Relaxed crystal structures

LiLa2RhO6 (P21/c), relaxed in r2SCAN:
{"group": "P2_1/n", "cell": {"a": 5.518, "b": 5.592, "c": 7.871, "beta": 90.63}, "sites": [["La", "4e", 0.9919, 0.0477, 0.2533], ["Li", "2b", 0.5, 0, 0], ["Rh", "2c", 0, 0.5, 0], ["O", "4e", 0.0754, 0.4856, 0.2451], ["O", "4e", 0.7127, 0.2996, 0.0416], ["O", "4e", 0.1943, 0.2197, 0.9609]]}

La2RhO4 (Cmce), relaxed in r2SCAN:
{"group": "Cmce", "cell": {"a": 5.349, "b": 13.071, "c": 5.849}, "sites": [["La", "8f", 0, 0.3575, 0.0159], ["Rh", "4a", 0, 0, 0], ["O", "8e", 0.25, 0.0399, 0.25], ["O", "8f", 0, 0.1869, 0.9186]]}

LiLaRhO4 (I4/mcm), relaxed in r2SCAN:
{"group": "I4/mcm", "cell": {"a": 5.956, "c": 10.333}, "sites": [["La", "4a", 0, 0, 0.25], ["Li", "4b", 0, 0.5, 0.25], ["Rh", "4d", 0, 0.5, 0], ["O", "16l", 0.1601, 0.6601, 0.1319]]}

Li4RhO4 (P42/mnm), relaxed in r2SCAN:
{"group": "P4_2/mnm", "cell": {"a": 4.712, "c": 8.864}, "sites": [["Rh", "2a", 0, 0, 0], ["Li", "4d", 0, 0.5, 0.25], ["Li", "4e", 0, 0, 0.315], ["O", "8j", 0.2022, 0.2022, 0.1517]]}

Li4RhO4 (P42/mcm), relaxed in r2SCAN:
{"group": "P4_2/mcm", "cell": {"a": 4.571, "c": 9.582}, "sites": [["Rh", "2a", 0, 0, 0], ["Li", "2b", 0, 0, 0.25], ["Li", "2d", 0.5, 0.5, 0.25], ["Li", "4e", 0, 0.5, 0.25], ["O", "8o", 0.2178, 0.2178, 0.1395]]}

RhO (P42/mmc), relaxed in r2SCAN:
{"group": "P4_2/mmc", "cell": {"a": 2.79, "c": 5.822}, "sites": [["Rh", "2c", 0, 0.5, 0], ["O", "2e", 0, 0, 0.25]]}
